Relaxed structures from a DFT study of the etch step (*O)SiF3 + H2S(g) → *OH + SiF3(SH)(g) (H2S breaking the last Si-O back bond; once the site has reacted with 1 HF) on α-quartz SiO2(0001) with 9.7 geminal silanols per nm²

They can include metastable forms, forms that only their symmetry keeps from distorting, and reference structures, such as a clean host or a free molecule. Many lattices were held, and may come from another functional. Learned potentials proposed many of the starting structures, and made any amorphous part.

A slab (3 F, 29 H, 82 O, 1 S and 35 Si atoms), relaxed in r2SCAN+rVV10 with the first 56 atoms held:
150
Lattice="12.8783 0 0 -6.4392 11.153 0 0 0 25" pbc="T T F"
O 4.898 0.035 6
H 0.004 0.703 6.009
O 0.299 1.628 6
H 8.283 2.296 6.009
O 8.578 3.221 6
H 3.683 3.89 6.009
O 3.978 4.815 6
H -0.916 5.483 6.009
O -0.621 6.408 6
H 7.363 7.076 6.009
O 7.658 8.001 6
H 2.764 8.669 6.009
O 3.058 9.595 6
H -1.836 10.263 6.009
H 6.634 0.006 6.192
H 2.035 1.599 6.192
H 10.314 3.192 6.192
H 5.714 4.786 6.192
H 1.115 6.379 6.192
H -3.484 7.972 6.192
H 4.794 9.565 6.192
O 7.541 0.274 6.441
O 2.942 1.867 6.441
O -1.658 3.46 6.441
O 6.621 5.053 6.441
O 2.022 6.647 6.441
O -2.578 8.24 6.441
O 5.701 9.833 6.441
Si 4.106 0.968 7.098
Si -0.493 2.562 7.098
Si 7.786 4.155 7.098
Si 3.187 5.748 7.098
Si -1.413 7.341 7.098
Si 6.866 8.935 7.098
Si 2.267 10.528 7.098
O 9.677 0.513 7.697
O 5.077 2.107 7.697
O 0.478 3.7 7.697
O 8.757 5.293 7.697
O 4.157 6.887 7.697
O -0.442 8.48 7.697
O -5.042 10.073 7.697
O -0.869 1.538 8.291
O 7.41 3.131 8.291
O 2.81 4.724 8.291
O -1.789 6.317 8.291
O 6.49 7.911 8.291
O 1.891 9.504 8.291
O -2.709 11.097 8.291
Si 10.744 0.739 8.89
Si 6.144 2.333 8.89
Si 1.545 3.926 8.89
Si -3.054 5.519 8.89
Si 5.225 7.113 8.89
Si 0.625 8.706 8.89
Si -3.974 10.299 8.89
O 6.623 0.91 9.481
O 2.052 2.524 9.515
O 10.297 4.106 9.5
O 5.707 5.692 9.473
O 1.089 7.29 9.505
O -3.484 8.887 9.48
O 4.801 10.468 9.46
O 10.051 1.569 10.088
O 5.479 3.162 10.103
O 0.855 4.765 10.09
O 9.138 6.384 10.093
O 4.504 7.931 10.074
O -0.07 9.536 10.088
O -4.654 11.14 10.087
Si 4.444 9.432 10.646
Si 1.743 1.472 10.706
Si 10 3.061 10.699
Si 5.434 4.663 10.688
Si 0.832 6.252 10.718
Si -3.74 7.88 10.718
Si -0.134 11.03 10.682
O 2.958 9.699 11.214
O 4.832 0.095 11.304
O 0.263 1.695 11.308
O 8.538 3.275 11.346
O 3.972 4.847 11.345
O -0.589 6.46 11.454
O 7.734 8.214 11.453
O -1.755 3.272 11.843
O 6.568 4.93 11.807
O 1.987 6.473 11.828
O -2.564 8.101 11.801
O 5.507 9.615 11.838
O 7.391 0.093 11.863
O 2.83 1.653 11.901
Si 2.309 10.573 12.408
Si 4.151 0.946 12.494
Si -0.443 2.581 12.464
Si 7.856 4.223 12.471
Si 3.274 5.76 12.482
Si 6.862 9.062 12.516
Si -1.33 7.394 12.551
O 9.791 0.541 12.909
O 0.62 3.666 12.993
O 8.949 5.287 12.984
O 4.337 6.841 13.01
O -5.19 10.383 13.022
O 5.204 2.031 13.053
O -0.302 8.501 13.132
H -5.779 11.054 13.403
O -0.834 1.616 13.708
O 2.007 9.639 13.689
O -2.631 11.13 13.747
O 7.378 3.371 13.755
O 2.826 4.864 13.755
O -1.834 6.569 13.84
O 6.473 8.154 13.789
Si 10.726 0.804 14.209
Si 6.177 2.435 14.288
Si 1.541 4.035 14.275
Si -2.999 5.538 14.302
Si 5.264 7.213 14.291
Si 0.782 8.789 14.303
F -3.654 8.779 14.441
O -2.088 4.272 14.785
Si -3.428 10.282 14.824
O 4.922 10.665 14.916
O 7.001 1.233 14.987
O 6.031 5.963 14.973
O 1.487 7.49 14.954
O 2.196 2.766 15.051
H 10.359 3.439 15.072
H 1.045 6.629 15.135
H 4.514 9.795 15.106
H 6.69 0.326 15.2
H 8.914 1.622 15.245
O 9.881 1.765 15.232
H -0.339 4.784 15.184
H 5.62 5.105 15.195
H 4.312 3.14 15.323
O 5.267 3.315 15.328
O 0.623 4.969 15.256
H 3.371 7.821 15.309
O 4.317 8.061 15.323
H 8.013 6.168 15.361
O 0.129 9.779 15.427
O 8.964 6.051 15.52
F -4.676 10.972 15.484
H 1.621 2.352 15.731
H -0.73 9.59 15.827
F -2.44 10.16 16.076
H 12.469 0.696 16.651
H -0.998 2.507 17.043
S 0.071 1.751 17.332

A slab (3 F, 29 H, 82 O, 1 S and 35 Si atoms), relaxed in r2SCAN+rVV10 with the first 56 atoms held:
150
Lattice="12.8783 0 0 -6.4392 11.153 0 0 0 25" pbc="T T F"
O 4.898 0.035 6
H 0.004 0.703 6.009
O 0.299 1.628 6
H 8.283 2.296 6.009
O 8.578 3.221 6
H 3.683 3.89 6.009
O 3.978 4.815 6
H -0.916 5.483 6.009
O -0.621 6.408 6
H 7.363 7.076 6.009
O 7.658 8.001 6
H 2.764 8.669 6.009
O 3.058 9.595 6
H -1.836 10.263 6.009
H 6.634 0.006 6.192
H 2.035 1.599 6.192
H 10.314 3.192 6.192
H 5.714 4.786 6.192
H 1.115 6.379 6.192
H -3.484 7.972 6.192
H 4.794 9.565 6.192
O 7.541 0.274 6.441
O 2.942 1.867 6.441
O -1.658 3.46 6.441
O 6.621 5.053 6.441
O 2.022 6.647 6.441
O -2.578 8.24 6.441
O 5.701 9.833 6.441
Si 4.106 0.968 7.098
Si -0.493 2.562 7.098
Si 7.786 4.155 7.098
Si 3.187 5.748 7.098
Si -1.413 7.341 7.098
Si 6.866 8.935 7.098
Si 2.267 10.528 7.098
O 9.677 0.513 7.697
O 5.077 2.107 7.697
O 0.478 3.7 7.697
O 8.757 5.293 7.697
O 4.157 6.887 7.697
O -0.442 8.48 7.697
O -5.042 10.073 7.697
O -0.869 1.538 8.291
O 7.41 3.131 8.291
O 2.81 4.724 8.291
O -1.789 6.317 8.291
O 6.49 7.911 8.291
O 1.891 9.504 8.291
O -2.709 11.097 8.291
Si 10.744 0.739 8.89
Si 6.144 2.333 8.89
Si 1.545 3.926 8.89
Si -3.054 5.519 8.89
Si 5.225 7.113 8.89
Si 0.625 8.706 8.89
Si -3.974 10.299 8.89
O 6.622 0.909 9.48
O 2.053 2.524 9.514
O 10.297 4.106 9.5
O 5.708 5.693 9.474
O 1.09 7.291 9.506
O -3.484 8.887 9.479
O 4.8 10.468 9.46
O 10.051 1.569 10.087
O 5.481 3.163 10.104
O 0.855 4.765 10.089
O 9.139 6.384 10.093
O 4.504 7.931 10.075
O -0.07 9.536 10.088
O -4.654 11.139 10.087
Si 4.444 9.432 10.647
Si 1.743 1.472 10.705
Si 9.999 3.06 10.699
Si 5.437 4.664 10.689
Si 0.833 6.251 10.718
Si -3.739 7.88 10.718
Si -0.135 11.03 10.681
O 2.958 9.698 11.219
O 4.832 0.094 11.305
O 0.263 1.698 11.308
O 8.536 3.274 11.344
O 3.975 4.847 11.347
O -0.589 6.46 11.451
O 7.735 8.214 11.453
O -1.757 3.272 11.843
O 6.571 4.93 11.809
O 1.987 6.469 11.83
O -2.563 8.101 11.8
O 5.509 9.616 11.836
O 7.391 0.095 11.861
O 2.829 1.652 11.901
Si 2.308 10.576 12.41
Si 4.148 0.944 12.495
Si -0.444 2.583 12.464
Si 7.857 4.22 12.473
Si 3.274 5.757 12.484
Si -1.33 7.393 12.549
Si 6.862 9.06 12.516
O 9.79 0.546 12.907
O 0.616 3.671 12.993
O 8.954 5.279 12.989
O 4.334 6.84 13.015
O -5.19 10.382 13.027
O 5.199 2.026 13.06
O -0.301 8.501 13.129
H -5.784 11.057 13.393
O -0.831 1.615 13.708
O 2.004 9.647 13.693
O -2.639 11.126 13.746
O 7.378 3.364 13.753
O 2.829 4.857 13.756
O -1.832 6.568 13.838
O 6.473 8.151 13.787
Si 10.728 0.801 14.206
Si 6.177 2.432 14.292
Si 1.538 4.036 14.275
Si -2.99 5.531 14.304
Si 5.265 7.21 14.293
Si 0.78 8.79 14.302
F -3.668 8.77 14.424
O -2.072 4.271 14.788
Si -3.446 10.272 14.811
O 4.934 10.656 14.894
O 6.995 1.23 14.997
O 2.185 2.758 15.046
O 6.034 5.96 14.973
O 1.49 7.492 14.951
H 10.385 3.45 15.117
H 1.048 6.631 15.135
H 4.522 9.79 15.098
H 6.682 0.323 15.204
O 9.896 1.751 15.245
H -0.33 4.781 15.214
H 5.624 5.101 15.194
H 8.929 1.613 15.265
H 4.313 3.148 15.315
O 5.269 3.319 15.329
O 0.632 4.976 15.259
H 3.374 7.822 15.311
O 4.322 8.057 15.329
H 8.02 6.162 15.358
O 0.118 9.775 15.427
O 8.97 6.044 15.522
F -4.689 10.962 15.484
H 1.601 2.333 15.709
H -0.75 9.588 15.809
F -2.46 10.14 16.067
H 12.436 0.703 16.638
S -0.055 1.815 17.29
H 0.867 1.144 17.996

A slab (3 F, 29 H, 82 O, 1 S and 35 Si atoms), relaxed in r2SCAN+rVV10 with the first 56 atoms held:
150
Lattice="12.8783 0 0 -6.4392 11.153 0 0 0 25" pbc="T T F"
O 4.898 0.035 6
H 0.004 0.703 6.009
O 0.299 1.628 6
H 8.283 2.296 6.009
O 8.578 3.221 6
H 3.683 3.89 6.009
O 3.978 4.815 6
H -0.916 5.483 6.009
O -0.621 6.408 6
H 7.363 7.076 6.009
O 7.658 8.001 6
H 2.764 8.669 6.009
O 3.058 9.595 6
H -1.836 10.263 6.009
H 6.634 0.006 6.192
H 2.035 1.599 6.192
H 10.314 3.192 6.192
H 5.714 4.786 6.192
H 1.115 6.379 6.192
H -3.484 7.972 6.192
H 4.794 9.565 6.192
O 7.541 0.274 6.441
O 2.942 1.867 6.441
O -1.658 3.46 6.441
O 6.621 5.053 6.441
O 2.022 6.647 6.441
O -2.578 8.24 6.441
O 5.701 9.833 6.441
Si 4.106 0.968 7.098
Si -0.493 2.562 7.098
Si 7.786 4.155 7.098
Si 3.187 5.748 7.098
Si -1.413 7.341 7.098
Si 6.866 8.935 7.098
Si 2.267 10.528 7.098
O 9.677 0.513 7.697
O 5.077 2.107 7.697
O 0.478 3.7 7.697
O 8.757 5.293 7.697
O 4.157 6.887 7.697
O -0.442 8.48 7.697
O -5.042 10.073 7.697
O -0.869 1.538 8.291
O 7.41 3.131 8.291
O 2.81 4.724 8.291
O -1.789 6.317 8.291
O 6.49 7.911 8.291
O 1.891 9.504 8.291
O -2.709 11.097 8.291
Si 10.744 0.739 8.89
Si 6.144 2.333 8.89
Si 1.545 3.926 8.89
Si -3.054 5.519 8.89
Si 5.225 7.113 8.89
Si 0.625 8.706 8.89
Si -3.974 10.299 8.89
O 6.636 0.912 9.471
O 2.054 2.523 9.51
O 10.314 4.102 9.478
O 5.691 5.691 9.485
O 1.091 7.298 9.525
O -3.492 8.882 9.476
O 4.8 10.471 9.464
O 10.029 1.562 10.075
O 5.477 3.158 10.106
O 0.851 4.764 10.084
O 9.142 6.379 10.097
O 4.515 7.936 10.08
O -0.073 9.547 10.084
O -4.642 11.14 10.098
Si 1.751 1.479 10.707
Si 9.975 3.058 10.665
Si 5.414 4.657 10.697
Si 0.827 6.243 10.726
Si -3.732 7.877 10.718
Si 4.457 9.436 10.655
Si -0.121 11.042 10.68
O 4.857 0.145 11.312
O 0.264 1.697 11.306
O 8.501 3.307 11.26
O 2.98 9.691 11.251
O 3.949 4.819 11.354
O -0.606 6.44 11.442
O 7.749 8.207 11.468
O -1.809 3.239 11.836
O 6.538 4.925 11.829
O -2.552 8.11 11.791
O 5.546 9.635 11.823
O 7.412 0.102 11.853
O 2.835 1.674 11.903
O 1.969 6.436 11.857
Si -0.474 2.588 12.438
Si 7.848 4.208 12.437
Si 2.321 10.586 12.425
Si 4.148 0.957 12.515
Si 3.247 5.704 12.513
Si -1.333 7.379 12.544
Si 6.858 9.028 12.531
O 9.803 0.559 12.914
O 0.533 3.736 12.935
O 8.941 5.267 12.963
O 4.309 6.776 13.057
O -0.283 8.471 13.113
O -5.198 10.35 13.105
O 5.175 2.011 13.169
H -5.827 11.03 13.401
O -0.808 1.625 13.709
O 7.428 3.283 13.682
O 1.989 9.671 13.714
O -2.698 11.072 13.687
O 2.789 4.788 13.773
O -1.857 6.564 13.829
O 6.441 8.113 13.777
Si 10.756 0.787 14.213
Si 1.447 4.026 14.239
Si 6.248 2.398 14.33
Si -3.015 5.518 14.287
Si 5.25 7.169 14.32
Si 0.772 8.788 14.3
F -3.79 8.72 14.385
Si -3.591 10.246 14.709
O -2.093 4.259 14.769
O 4.986 10.619 14.818
O 7.042 1.164 15.009
O 1.925 2.654 14.973
O 6.052 5.948 15.002
O 1.499 7.505 14.96
H 1.257 1.977 15.137
H 10.37 3.442 15.113
H 1.055 6.643 15.138
H 4.56 9.784 15.096
H 6.716 0.253 15.185
H -0.371 4.823 15.213
O 0.594 5.007 15.231
H 5.691 5.068 15.246
H 8.961 1.558 15.292
O 9.926 1.711 15.273
H 3.362 7.812 15.322
O 4.314 8.028 15.349
O 5.519 3.356 15.426
H 7.99 6.134 15.35
O 0.051 9.749 15.41
O 8.943 6.018 15.505
F -4.749 11.018 15.467
H -0.863 9.589 15.69
F -2.58 10.082 15.967
H 5.066 2.944 16.194
H 2.874 2.309 16.913
H 3.961 0.773 17.377
S 3.844 2.039 17.808

A slab (3 F, 29 H, 82 O, 1 S and 35 Si atoms), relaxed in r2SCAN+rVV10 with the first 56 atoms held:
150
Lattice="12.8783 0 0 -6.4392 11.153 0 0 0 25" pbc="T T F"
O 4.898 0.035 6
H 0.004 0.703 6.009
O 0.299 1.628 6
H 8.283 2.296 6.009
O 8.578 3.221 6
H 3.683 3.89 6.009
O 3.978 4.815 6
H -0.916 5.483 6.009
O -0.621 6.408 6
H 7.363 7.076 6.009
O 7.658 8.001 6
H 2.764 8.669 6.009
O 3.058 9.595 6
H -1.836 10.263 6.009
H 6.634 0.006 6.192
H 2.035 1.599 6.192
H 10.314 3.192 6.192
H 5.714 4.786 6.192
H 1.115 6.379 6.192
H -3.484 7.972 6.192
H 4.794 9.565 6.192
O 7.541 0.274 6.441
O 2.942 1.867 6.441
O -1.658 3.46 6.441
O 6.621 5.053 6.441
O 2.022 6.647 6.441
O -2.578 8.24 6.441
O 5.701 9.833 6.441
Si 4.106 0.968 7.098
Si -0.493 2.562 7.098
Si 7.786 4.155 7.098
Si 3.187 5.748 7.098
Si -1.413 7.341 7.098
Si 6.866 8.935 7.098
Si 2.267 10.528 7.098
O 9.677 0.513 7.697
O 5.077 2.107 7.697
O 0.478 3.7 7.697
O 8.757 5.293 7.697
O 4.157 6.887 7.697
O -0.442 8.48 7.697
O -5.042 10.073 7.697
O -0.869 1.538 8.291
O 7.41 3.131 8.291
O 2.81 4.724 8.291
O -1.789 6.317 8.291
O 6.49 7.911 8.291
O 1.891 9.504 8.291
O -2.709 11.097 8.291
Si 10.744 0.739 8.89
Si 6.144 2.333 8.89
Si 1.545 3.926 8.89
Si -3.054 5.519 8.89
Si 5.225 7.113 8.89
Si 0.625 8.706 8.89
Si -3.974 10.299 8.89
O 6.631 0.911 9.477
O 2.05 2.521 9.508
O 10.296 4.106 9.501
O 5.706 5.693 9.475
O 1.086 7.288 9.502
O -3.483 8.887 9.481
O 4.799 10.469 9.462
O 10.048 1.569 10.086
O 5.479 3.162 10.104
O 0.855 4.762 10.091
O 9.14 6.386 10.094
O 4.506 7.933 10.075
O -0.066 9.536 10.089
O -4.655 11.136 10.089
Si 1.74 1.472 10.7
Si 9.996 3.059 10.698
Si 5.435 4.663 10.69
Si 0.829 6.25 10.715
Si -3.735 7.882 10.721
Si 4.449 9.434 10.652
Si -0.126 11.032 10.678
O 2.968 9.7 11.234
O 4.835 0.101 11.288
O 0.259 1.692 11.303
O 8.533 3.274 11.341
O 3.973 4.845 11.349
O -0.593 6.454 11.451
O 7.745 8.22 11.465
O -1.759 3.267 11.844
O 6.57 4.929 11.809
O 1.985 6.473 11.824
O -2.56 8.104 11.804
O 5.524 9.621 11.832
O 7.395 0.094 11.862
O 2.828 1.656 11.892
Si 2.314 10.583 12.421
Si 4.148 0.943 12.479
Si -0.446 2.577 12.459
Si 7.856 4.218 12.473
Si 3.273 5.766 12.478
Si 6.863 9.055 12.529
Si -1.328 7.39 12.551
O 9.789 0.559 12.915
O 0.62 3.666 12.98
O 8.954 5.275 12.989
O 4.334 6.849 13.003
O 5.199 2.021 13.055
O -0.294 8.494 13.125
O -5.201 10.38 13.068
H -5.82 11.045 13.416
O -0.818 1.615 13.712
O 7.375 3.358 13.75
O 2 9.651 13.702
O -2.647 11.11 13.713
O 2.824 4.879 13.759
O -1.834 6.568 13.84
O 6.471 8.137 13.789
Si 10.742 0.792 14.215
Si 6.186 2.41 14.282
Si 1.546 4.03 14.255
Si -2.988 5.524 14.305
Si 5.261 7.197 14.292
Si 0.777 8.79 14.306
F -3.737 8.797 14.481
O -2.067 4.263 14.78
Si -3.491 10.314 14.795
O 4.956 10.624 14.838
O 6.036 5.937 14.947
O 7.014 1.209 14.973
O 2.262 2.748 14.97
O 1.485 7.487 14.951
H 10.394 3.441 15.115
H 4.527 9.79 15.11
H 6.692 0.315 15.224
H -0.331 4.738 15.208
H 5.618 5.093 15.2
H 1.041 6.634 15.15
H 8.946 1.594 15.278
O 9.912 1.736 15.259
H 4.313 3.117 15.296
O 5.272 3.267 15.346
O 0.634 4.921 15.273
H 3.37 7.795 15.323
O 4.32 8.022 15.343
H 8.025 6.155 15.362
O 0.103 9.768 15.427
H 1.735 2.103 15.453
O 8.973 6.032 15.525
F -4.685 11.105 15.463
H -0.75 9.567 15.831
F -2.502 10.194 16.054
H 5.476 2.151 17.438
H 4.507 0.523 17.83
S 5.259 1.389 18.522
